Relaxed crystal structures

CaTiO3 (P63/mmc), relaxed in r2SCAN:
{"group": "P6_3/mmc", "cell": {"a": 5.451, "c": 9.318}, "sites": [["Ca", "2a", 0, 0, 0], ["Ca", "2c", "1/3", "2/3", 0.25], ["Ti", "4f", "1/3", "2/3", 0.6128], ["O", "6g", 0.5, 0, 0], ["O", "6h", 0.8254, 0.6508, 0.25]]}

TiO2 (C2/m), relaxed in r2SCAN:
{"group": "C2/m", "cell": {"a": 9.74, "b": 3.714, "c": 12.051, "beta": 102.37}, "sites": [["Ti", "4i", 0.0407, 0, 0.1151], ["Ti", "4i", 0.7505, 0, 0.2884], ["Ti", "4i", 0.0539, 0, 0.3938], ["O", "4i", 0.1201, 0, -0.0118], ["O", "4i", 0.5991, 0, 0.1526], ["O", "4i", 0.9202, 0, 0.2442], ["O", "4i", 0.2018, 0, 0.288], ["O", "4i", 0.5999, 0, 0.3886], ["O", "4i", 0.8804, 0, 0.4398]]}

CaTi2O5 (P-1), relaxed in r2SCAN:
{"group": "P-1", "cell": {"a": 5.082, "b": 7.899, "c": 6.508, "alpha": 124.99, "beta": 108.14, "gamma": 70.47}, "sites": [["Ca", "2i", 0.0698, 0.1979, 0.4575], ["Ti", "2i", 0.7975, 0.3749, -0.0276], ["Ti", "2i", 0.414, 0.2025, 0.0286], ["O", "2i", 0.4094, 0.0889, 0.2066], ["O", "2i", 0.7532, 0.302, 0.1898], ["O", "2i", 0.9617, 0.8643, 0.2228], ["O", "2i", 0.1564, 0.4816, 0.1952], ["O", "2i", 0.5673, 0.6829, 0.1925]]}

Ca2Ti5O12 (P-1), relaxed in r2SCAN:
{"group": "P-1", "cell": {"a": 5.078, "b": 8.956, "c": 6.481, "alpha": 120.44, "beta": 107.1, "gamma": 88.81}, "sites": [["Ca", "2i", 0.1543, 0.161, 0.4548], ["Ti", "2i", 1.0032, 0.3268, 0.0076], ["Ti", "2i", 0.5067, 0.1632, 0.0163], ["Ti", "1e", 0.5, 0.5, 0], ["O", "2i", 0.4471, 0.0759, 0.2057], ["O", "2i", 0.8955, 0.2473, 0.1878], ["O", "2i", 0.8886, 0.8833, 0.2149], ["O", "2i", 0.3989, 0.4011, 0.1864], ["O", "2i", 0.4044, 0.7327, 0.1965], ["O", "2i", 0.8948, 0.5682, 0.1903]]}

Ca2Ti5O12 (P-1), relaxed in r2SCAN:
{"group": "P-1", "cell": {"a": 5.078, "b": 6.482, "c": 7.961, "alpha": 75.88, "beta": 77.54, "gamma": 72.91}, "sites": [["Ca", "2i", 0.3458, 0.7938, 0.661], ["Ti", "1a", 0, 0, 0], ["Ti", "2i", 0.0066, 0.6469, 0.3369], ["Ti", "2i", 0.4969, 0.1809, 0.8268], ["O", "2i", 0.0529, 0.6298, 0.576], ["O", "2i", 0.0957, 0.9638, 0.2327], ["O", "2i", 0.1011, 0.2852, 0.9012], ["O", "2i", 0.3885, 0.1685, 0.6166], ["O", "2i", 0.3954, 0.5595, 0.2526], ["O", "2i", 0.3948, 0.8779, 0.9318]]}

Ca2Ti5O12 (C2/m), relaxed in r2SCAN:
{"group": "C2/m", "cell": {"a": 10.6, "b": 8.985, "c": 5.052, "beta": 96.3}, "sites": [["Ca", "4i", 0.2725, 0, 0.422], ["Ti", "2a", 0, 0, 0], ["Ti", "4g", 0, 0.3445, 0], ["Ti", "4h", 0, 0.1781, 0.5], ["O", "4i", 0.0965, 0, 0.6876], ["O", "4i", 0.3986, 0, 0.8447], ["O", "8j", 0.0981, 0.3146, 0.7063], ["O", "8j", 0.0985, 0.1581, 0.1966]]}
